Relaxed point defects in Ti6Cr7 (R-3m)

Each is one defect in a periodic cell, named by the atoms that it adds and removes. Nearby atoms may have rearranged, and its site needn't be the most stable one. Unless it was free, the lattice is the bulk crystal's, which may come from another functional.

One Ti vacancy (Cr28Ti23), relaxed in PBEsol:
51
Lattice="9.5384 0 0 -14.3076 8.2605 0 -23.8459 13.7675 8.9272" pbc="T T T"
Cr -7.154 4.13 0.018
Cr -2.385 4.13 0.018
Cr -14.308 8.26 0.015
Cr -9.538 8.261 0.018
Ti 0 2.768 0.461
Ti -11.91 6.876 0.461
Ti -7.166 6.876 0.461
Ti -4.769 2.753 0.57
Cr -8.355 4.824 1.965
Cr -1.183 4.824 1.965
Cr -9.538 6.873 1.965
Cr -4.769 6.852 1.991
Cr -15.527 8.965 1.991
Cr -13.088 8.965 1.991
Cr -5.933 4.782 2.07
Cr -3.605 4.782 2.07
Cr -10.713 8.991 2.07
Cr -8.364 8.991 2.07
Cr -16.738 11.008 2.07
Cr -11.877 11.008 2.07
Ti -11.917 6.88 3.246
Ti -7.159 6.88 3.246
Ti -14.308 11.021 3.246
Ti -23.846 13.767 4.449
Ti -9.538 8.187 4.517
Ti -14.308 8.26 4.521
Ti -16.636 9.605 4.463
Ti -11.979 9.605 4.463
Ti -21.525 12.427 4.517
Ti -16.629 12.427 4.517
Ti -19.077 13.832 4.463
Ti -19.077 11.014 5.123
Ti -14.308 11.009 5.71
Ti -26.235 15.147 5.71
Ti -21.457 15.147 5.71
Cr -16.73 11.023 6.886
Cr -11.885 11.023 6.886
Cr -20.258 13.042 6.886
Cr -17.895 13.042 6.886
Cr -25.011 17.238 6.886
Cr -22.681 17.238 6.886
Cr -22.63 13.066 6.966
Cr -15.523 13.066 6.966
Cr -19.077 15.149 6.992
Cr -23.846 15.171 6.966
Cr -29.804 17.207 6.992
Cr -27.427 17.207 6.992
Ti -33.384 19.274 8.348
Ti -26.243 15.151 8.5
Ti -21.449 15.151 8.5
Ti -28.615 19.26 8.5

One Cr vacancy (Cr27Ti24), relaxed in PBEsol:
51
Lattice="9.5384 0 0 -14.3076 8.2605 0 -23.8459 13.7675 8.9272" pbc="T T T"
Cr 4.769 0 0
Cr -7.154 4.13 0
Cr -2.385 4.13 0
Ti -4.769 2.753 0.476
Ti 0 2.795 0.461
Ti -11.887 6.863 0.461
Ti -7.19 6.863 0.461
Cr -4.769 6.909 1.893
Cr -15.478 8.936 1.893
Cr -13.137 8.936 1.893
Cr -8.361 4.827 2
Cr -5.945 4.845 1.987
Cr -3.593 4.845 1.987
Cr -1.178 4.827 2
Cr -9.538 6.867 2
Cr -10.762 8.95 1.987
Cr -8.315 8.95 1.987
Cr -16.678 10.987 1.987
Cr -11.938 10.987 1.987
Ti -11.959 6.905 3.253
Ti -7.117 6.905 3.253
Ti -19.077 11.014 3.257
Ti -14.308 10.972 3.253
Ti -14.308 8.26 4.44
Ti -16.69 9.636 4.448
Ti -11.925 9.636 4.448
Ti -19.077 13.77 4.448
Ti -9.538 8.258 4.48
Ti -21.464 12.392 4.48
Ti -16.69 12.392 4.48
Ti -23.846 13.767 4.488
Ti -19.077 11.014 5.67
Ti -14.308 11.056 5.675
Ti -26.194 15.123 5.675
Ti -21.498 15.123 5.675
Cr -16.678 11.041 6.94
Cr -11.938 11.041 6.94
Cr -20.3 13.078 6.94
Cr -17.854 13.078 6.94
Cr -19.077 15.161 6.928
Cr -29.793 17.201 6.928
Cr -27.438 17.201 6.928
Cr -25.022 17.183 6.94
Cr -22.67 17.183 6.94
Cr -22.675 13.092 7.034
Cr -15.478 13.092 7.034
Cr -23.846 15.119 7.034
Ti -26.267 15.165 8.466
Ti -21.425 15.165 8.466
Ti -28.615 19.233 8.466
Ti -33.384 19.274 8.452
